Relaxed surfaces of NaIn7Sb7 (P3m1)

Miller indices refer to the conventional cell with roughly a = 4.6 Å, c = 53.9 Å. A slab's termination, or an adsorbate's site, needn't be the most stable one. Unless it was free, the lattice is the bulk crystal's, which may come from another functional.

A (0001) slab (14 In, 2 Na and 14 Sb atoms), relaxed in r2SCAN+rVV10 with the first 23 atoms held:
30
Lattice="4.6089 0 0 -2.3044 3.9914 0 0 0 67.1977" pbc="T T F"
Sb 0 2.661 12.623
In 0 2.661 15.463
Sb 2.304 1.33 16.387
In 2.304 1.33 19.235
Sb 0 2.661 20.173
In 0 2.661 23.005
Sb 0 0 23.939
In 0 0 26.771
Sb 2.304 1.33 27.706
In 2.304 1.33 30.537
Sb 0 2.661 31.472
In 0 2.661 34.303
Sb 0 0 35.239
In 0 0 38.07
Sb 2.304 1.33 39.005
In 2.304 1.33 41.836
Sb 0 2.661 42.772
In 0 2.661 45.603
Sb 0 0 46.539
In 0 0 49.37
Sb 2.304 1.33 50.307
In 2.304 1.33 53.14
Sb 0 2.661 54.071
Sb 0 2.661 7.451
In 0 0 8.467
Na 2.304 1.33 9.913
In 0 0 11.557
In 0 2.661 56.885
Sb 0 0 58.027
Na 2.304 1.33 59.584

A (0001) slab (28 In, 4 Na and 28 Sb atoms), relaxed in r2SCAN+rVV10 with the first 50 atoms held:
60
Lattice="4.6089 0 0 0 7.9828 0 0 0 69.4492" pbc="T T F"
Na 2.304 1.33 12.232
Na 0 5.322 12.232
In 0 0 13.809
In 2.304 3.991 13.809
Sb 0 2.661 14.874
Sb 2.304 6.652 14.874
In 0 2.661 17.714
In 2.304 6.652 17.714
Sb 2.304 1.33 18.638
Sb 0 5.322 18.638
In 2.304 1.33 21.487
In 0 5.322 21.487
Sb 0 2.661 22.425
Sb 2.304 6.652 22.425
In 0 2.661 25.256
In 2.304 6.652 25.256
Sb 0 0 26.19
Sb 2.304 3.991 26.19
In 0 0 29.022
In 2.304 3.991 29.022
Sb 2.304 1.33 29.957
Sb 0 5.322 29.957
In 2.304 1.33 32.789
In 0 5.322 32.789
Sb 0 2.661 33.724
Sb 2.304 6.652 33.724
In 0 2.661 36.555
In 2.304 6.652 36.555
Sb 0 0 37.49
Sb 2.304 3.991 37.49
In 0 0 40.321
In 2.304 3.991 40.321
Sb 2.304 1.33 41.257
Sb 0 5.322 41.257
In 2.304 1.33 44.088
In 0 5.322 44.088
Sb 0 2.661 45.023
Sb 2.304 6.652 45.023
In 0 2.661 47.855
In 2.304 6.652 47.855
Sb 0 0 48.79
Sb 2.304 3.991 48.79
In 0 0 51.622
In 2.304 3.991 51.622
Sb 2.304 1.33 52.559
Sb 0 5.322 52.559
In 2.304 1.33 55.392
In 0 5.322 55.392
Sb 0 2.661 56.322
Sb 2.304 6.652 56.322
Na 2.304 1.329 8.04
Sb 0 2.644 9.641
Sb 2.304 6.668 9.62
In 2.304 4.019 10.73
In 0 7.96 10.791
In 2.304 6.682 59.149
In 0 2.605 59.173
Sb 2.304 3.984 60.206
Sb 0 7.97 60.292
Na 0 5.281 61.805

A (11-21) slab (70 In, 10 Na and 70 Sb atoms), relaxed in r2SCAN+rVV10 with the first 56 atoms held:
150
Lattice="7.9828 0 0 3.9914 54.6778 0 0 0 26.2371" pbc="T T F"
In 7.983 27.938 11.005
Sb 5.322 28.872 11.044
In 5.322 31.701 11.163
Sb 2.661 32.636 11.203
In 2.661 35.464 11.322
Sb 7.983 36.399 11.362
In 7.983 39.228 11.481
Sb 5.322 40.164 11.52
In 5.322 42.995 11.64
Sb 10.644 43.924 11.679
In 10.644 46.75 11.798
Sb 7.983 47.833 11.844
Na 5.322 49.636 11.92
Sb 10.644 51.886 12.015
In 7.983 52.994 12.062
Na 5.322 54.454 12.123
In 3.991 1.352 12.19
Sb 6.652 2.416 12.234
In 6.652 5.254 12.354
Sb 1.33 6.177 12.393
In 1.33 9.023 12.513
Sb 6.652 9.96 12.553
In 6.652 12.789 12.672
Sb 3.991 13.722 12.711
In 3.991 16.551 12.831
Sb 1.33 17.486 12.87
In 9.313 20.315 12.989
Sb 6.652 21.249 13.029
In 6.652 24.077 13.148
Sb 3.991 25.012 13.188
In 3.991 27.841 13.307
Sb 9.313 28.775 13.346
In 9.313 31.604 13.466
Sb 6.652 32.538 13.505
In 6.652 35.367 13.624
Sb 3.991 36.302 13.664
In 3.991 39.131 13.783
Sb 9.313 40.067 13.823
In 9.313 42.898 13.942
Sb 6.652 43.827 13.981
In 6.652 46.653 14.101
Sb 3.991 47.736 14.146
Na 9.313 49.539 14.222
Sb 6.652 51.789 14.317
In 3.991 52.897 14.364
Na 9.313 54.357 14.426
In 7.983 1.255 14.492
Sb 2.661 2.319 14.537
In 2.661 5.157 14.657
Sb 5.322 6.08 14.696
In 5.322 8.926 14.816
Sb 2.661 9.863 14.855
In 2.661 12.692 14.974
Sb 7.983 13.625 15.014
In 7.983 16.454 15.133
Sb 5.322 17.389 15.173
Na 0.649 0.01 6.557
In 3.806 1.467 7.304
Sb 10.674 52.282 7.284
Sb 6.62 2.29 7.413
Sb 1.399 6.219 7.573
Sb 6.417 10.02 7.663
In 8.095 53.162 7.678
Sb 3.807 13.78 7.824
Sb 9.135 17.549 7.972
Sb 6.475 21.312 8.13
In 6.975 4.941 8.254
Sb 3.804 25.062 8.285
In 0.815 8.815 8.489
Sb 9.066 28.795 8.5
In 6.256 12.66 8.611
Sb 6.407 32.556 8.66
In 3.601 16.422 8.759
Sb 3.75 36.314 8.819
In 8.929 20.192 8.909
Sb 9.074 40.06 8.973
In 6.262 23.954 9.066
Sb 6.424 43.792 9.124
In 3.555 27.698 9.223
In 8.868 31.445 9.399
Na 9.585 50.048 9.538
In 6.21 35.204 9.56
Sb 4.001 47.875 9.589
In 3.553 38.961 9.719
Sb 6.563 51.976 9.722
In 3.926 53.14 9.694
In 8.04 1.487 9.809
Sb 2.718 2.452 9.836
Na 5.376 0.188 9.853
In 8.889 42.701 9.888
In 2.567 5.31 9.992
Sb 5.264 6.225 10.079
In 5.38 9.083 10.143
In 6.274 46.381 10.149
Sb 2.68 10.015 10.235
In 2.725 12.864 10.294
Sb 8.034 13.822 10.431
In 8.047 16.667 10.447
Sb 5.366 17.592 10.587
In 5.385 20.433 10.606
Sb 2.705 21.355 10.745
In 2.722 24.194 10.768
Sb 8.021 25.108 10.907
Sb 2.7 21.167 15.314
In 5.375 20.225 15.37
In 2.718 23.997 15.532
Sb 8.025 24.936 15.469
Sb 5.365 28.697 15.627
In 8.045 27.767 15.694
Sb 2.705 32.453 15.787
In 5.386 31.527 15.852
Sb 8.029 36.203 15.947
In 2.729 35.283 16.008
Sb 5.373 39.946 16.105
In 8.059 39.033 16.162
In 5.379 42.774 16.305
Sb 10.688 43.708 16.266
In 7.056 4.641 16.383
In 10.681 46.535 16.411
Sb 8.008 47.616 16.438
Na 5.206 49.717 16.42
In 0.808 8.5 16.488
In 6.199 12.3 16.712
Sb 10.601 52.204 16.755
In 7.795 52.696 16.845
In 3.925 1.099 16.893
In 3.541 16.055 16.87
Sb 6.706 1.933 16.991
In 8.912 19.839 17.024
Sb 1.479 5.858 17.151
In 6.267 23.616 17.195
Sb 6.382 9.585 17.386
In 3.607 27.379 17.357
Sb 3.736 13.34 17.544
In 8.932 31.136 17.52
Sb 9.068 17.119 17.694
In 6.274 34.888 17.68
Na 4.788 54.273 17.686
In 3.617 38.634 17.839
Sb 6.469 20.904 17.906
In 8.945 42.366 17.98
In 6.322 46.029 18.014
Sb 3.815 24.668 18.069
Sb 9.139 28.427 18.235
Na 9.747 49.583 18.172
Sb 6.479 32.18 18.396
Sb 3.82 35.927 18.556
Sb 4.11 47.582 18.615
Sb 9.144 39.665 18.715
Sb 6.481 43.381 18.862

A (10-18) slab (42 In, 6 Na and 42 Sb atoms), relaxed in r2SCAN+rVV10 with the first 35 atoms held:
90
Lattice="4.6089 0 0 0 63.2769 0 0 0 24.9922" pbc="T T F"
Sb 2.304 15.822 10.617
Sb 2.304 52.86 10.69
In 2.304 32.051 10.856
Sb 2.304 37.452 10.93
In 2.304 47.975 10.917
Sb 0 61.393 11.055
In 0 14.343 11.293
Sb 0 19.745 11.369
Na 2.304 43.73 11.518
Sb 0 46.345 11.506
In 0 35.977 11.61
In 2.304 59.912 11.73
Sb 2.304 2.038 11.806
Sb 0 41.501 11.756
In 2.304 18.266 12.045
Sb 2.304 23.669 12.121
In 2.304 55.312 12.124
In 2.304 39.893 12.358
In 0 0.56 12.483
In 2.304 50.598 12.45
Sb 0 5.962 12.558
In 0 22.19 12.797
Sb 0 27.592 12.873
In 2.304 4.483 13.235
Sb 2.304 9.885 13.31
In 2.304 26.113 13.549
Sb 2.304 31.517 13.626
Sb 0 55.438 13.738
In 0 8.406 13.987
Na 2.304 47.893 13.951
Sb 0 13.808 14.063
Sb 0 50.846 14.136
In 0 30.037 14.302
Sb 0 35.437 14.376
In 0 45.96 14.363
Sb 0 39.875 7.234
Sb 2.304 0.397 7.33
Sb 2.304 22.127 7.692
In 0 50.533 7.71
Sb 2.304 48.812 8.05
In 0 35.925 8.229
Na 0 45.975 8.185
Sb 0 4.234 8.284
Sb 0 25.893 8.407
Sb 2.304 43.767 8.39
In 2.304 38.947 8.492
In 2.304 18.082 8.59
In 0 62.76 8.574
In 0 21.185 8.9
In 0 42.208 8.93
In 0 53.146 8.929
In 2.304 2.766 8.994
Sb 2.304 8.148 9.007
In 0 55.999 9.237
In 2.304 24.547 9.313
Sb 2.304 29.687 9.393
In 0 6.65 9.734
Sb 0 12.02 9.741
In 0 28.161 10.063
Sb 0 33.566 10.138
Sb 2.304 57.424 10.138
In 2.304 10.525 10.524
Na 0 50.104 10.662
In 0 58.104 14.492
Sb 2.304 59.673 14.608
Na 0 42.368 14.752
In 2.304 12.232 14.883
Sb 2.304 17.887 14.919
In 2.304 33.943 14.886
In 0 16.317 15.116
In 0 38.128 15.129
Sb 2.304 39.69 15.272
Sb 0 63.147 15.255
Sb 2.304 44.569 15.392
In 2.304 20.567 15.641
Sb 0 22.093 15.721
In 0 25.267 15.768
In 0 53.166 15.779
In 0 2.556 15.921
In 0 48.724 15.992
Sb 2.304 4.133 16.135
In 2.304 7.187 16.239
In 2.304 61.977 16.614
Sb 2.304 27.03 16.706
Sb 0 28.872 16.922
Sb 0 9.131 16.98
Sb 2.304 10.949 17.438
Na 0 45.864 17.424
Sb 2.304 52.567 17.374
Sb 2.304 49.628 17.484

A (10-15) slab (42 In, 6 Na and 42 Sb atoms), relaxed in r2SCAN+rVV10 with the first 30 atoms held:
90
Lattice="4.6089 0 0 2.3044 58.1605 0 0 0 25.4357" pbc="T T F"
In 4.609 3.387 11.159
In 2.304 54.112 11.276
Sb 4.609 52.614 12.145
In 2.304 56.966 12.318
Na 2.304 50.042 12.622
Sb 2.304 3.798 12.726
Sb 4.609 7.811 12.775
Sb 2.304 11.805 12.818
Sb 4.609 15.799 12.861
Sb 2.304 19.794 12.903
Sb 4.609 23.788 12.946
Sb 2.304 27.783 12.989
Sb 4.609 31.777 13.032
Sb 2.304 35.772 13.075
Sb 4.609 39.768 13.118
Sb 2.304 43.759 13.16
Sb 4.609 47.891 13.252
In 2.304 6.474 13.703
In 4.609 10.471 13.747
In 2.304 14.465 13.79
In 4.609 18.459 13.832
In 2.304 22.453 13.875
In 4.609 26.447 13.918
Sb 4.609 57.51 13.934
In 2.304 30.442 13.96
In 4.609 34.436 14.003
In 2.304 38.431 14.046
In 4.609 42.429 14.09
In 2.304 46.416 14.13
Na 2.304 54.572 14.277
In 4.609 56.051 7.63
In 2.304 0.697 8.344
In 2.304 3.567 8.268
Sb 2.304 54.416 8.317
Sb 2.304 9.101 8.715
Sb 4.609 21.196 8.837
Sb 4.609 5.128 8.865
Sb 4.609 13.046 8.899
Sb 4.609 29.253 8.935
Sb 4.609 37.305 9.018
Na 4.609 51.551 9.023
Sb 4.609 45.315 9.164
Sb 2.304 17.222 9.549
Sb 2.304 25.295 9.568
Sb 2.304 41.353 9.6
Sb 2.304 49.382 9.564
Sb 2.304 33.357 9.717
In 4.609 8.026 9.905
In 2.304 11.699 9.895
In 4.609 15.634 9.963
In 2.304 20.044 10.012
In 4.609 23.73 10.04
In 2.304 28.092 10.093
In 4.609 31.784 10.137
Sb 4.609 0.666 10.16
In 2.304 36.167 10.185
In 4.609 39.846 10.213
In 2.304 44.121 10.281
In 4.609 47.903 10.311
Na 4.609 56.207 10.568
In 4.609 50.806 14.484
In 2.304 2.057 14.96
Sb 2.304 50.986 16.121
In 4.609 56.263 16.436
Sb 2.304 6.369 16.595
Sb 4.609 10.333 16.63
Sb 4.609 2.017 16.654
In 4.609 4.753 16.721
Sb 2.304 14.682 16.698
Sb 4.609 18.108 16.679
Na 4.609 48.551 16.747
Sb 2.304 22.462 16.78
Sb 4.609 26.191 16.785
In 4.609 13.116 16.905
Sb 2.304 30.537 16.865
Sb 4.609 34.089 16.856
Sb 4.609 41.985 16.935
In 4.609 20.852 16.953
Sb 2.304 38.43 16.951
In 4.609 28.952 17.055
In 4.609 36.835 17.133
In 4.609 44.74 17.135
Sb 2.304 46.357 17.064
Na 4.609 52.988 17.297
In 2.304 9.05 17.641
Sb 2.304 55.378 17.667
In 2.304 25.063 18.07
In 2.304 17.255 18.3
In 2.304 33.11 18.326
In 2.304 41.001 18.352

A (10-17) slab (42 In, 6 Na and 42 Sb atoms), relaxed in r2SCAN+rVV10 with the first 32 atoms held:
90
Lattice="4.6089 0 0 2.3044 61.3595 0 0 0 25.3118" pbc="T T F"
Sb 2.304 58.642 10.795
Sb 4.609 26.832 10.964
In 4.609 21.434 11.192
Sb 2.304 1.259 11.334
Na 4.609 51.121 11.431
Sb 2.304 54.079 11.45
Sb 2.304 30.791 11.494
In 2.304 25.393 11.722
Sb 4.609 5.218 11.864
Sb 4.609 34.752 12.026
In 2.304 49.214 11.95
In 2.304 61.178 12.092
In 4.609 29.352 12.253
Sb 2.304 9.177 12.395
In 2.304 3.78 12.624
Sb 2.304 38.708 12.555
Sb 4.609 47.62 12.63
In 2.304 56.608 12.743
In 2.304 33.312 12.784
Na 2.304 45.01 12.789
Sb 4.609 13.136 12.926
In 4.609 7.739 13.154
Sb 4.609 42.797 13.152
In 4.609 37.274 13.316
In 2.304 51.919 13.334
Sb 2.304 17.096 13.456
In 2.304 11.698 13.684
In 2.304 41.226 13.842
Sb 4.609 21.055 13.987
In 4.609 15.657 14.215
Sb 4.609 56.824 14.348
Sb 2.304 25.014 14.517
Sb 2.304 28.726 7.134
Na 2.304 53.702 7.312
Sb 4.609 3.324 7.494
Sb 4.609 55.824 7.517
Sb 4.609 32.563 7.666
Sb 2.304 7.098 7.962
In 2.304 25.105 8.062
In 4.609 27.426 8.124
In 4.609 51.255 8.445
In 2.304 31.2 8.614
Sb 4.609 40.608 8.693
In 2.304 2.473 8.777
Sb 2.304 36.586 8.947
In 4.609 5.802 9.026
Sb 2.304 15.086 9.031
Sb 2.304 49.62 9.003
In 4.609 34.954 9.116
Na 4.609 46.794 9.4
In 2.304 9.417 9.482
In 4.609 57.705 9.459
Sb 4.609 11.04 9.647
Sb 2.304 44.532 9.646
In 2.304 39.336 9.742
In 4.609 54.01 9.695
Sb 4.609 18.95 9.922
In 4.609 13.872 10.104
In 4.609 42.963 10.275
Sb 2.304 22.927 10.381
In 2.304 17.429 10.61
In 2.304 19.538 14.856
Sb 4.609 52.021 14.995
In 4.609 59.526 15.017
Sb 2.304 61.094 14.984
In 4.609 23.533 15.164
Sb 4.609 29.185 15.188
Sb 2.304 3.041 15.39
In 2.304 27.65 15.351
In 4.609 47.214 15.368
Sb 2.304 33.469 15.725
In 4.609 31.933 15.847
In 2.304 5.688 15.998
Sb 4.609 7.277 16.053
Sb 4.609 36.938 16.152
In 4.609 54.651 16.221
Na 4.609 43.849 16.284
In 2.304 14.736 16.405
In 4.609 10.025 16.489
Na 2.304 50.004 16.45
Sb 2.304 11.578 16.594
In 4.609 39.684 16.628
Sb 2.304 41.311 16.749
Sb 2.304 46.733 16.853
In 4.609 2.046 17.066
Sb 4.609 16.627 17.259
Sb 2.304 18.469 17.505
In 2.304 35.873 17.629
Sb 2.304 54.556 17.984
In 4.609 52.346 18.333
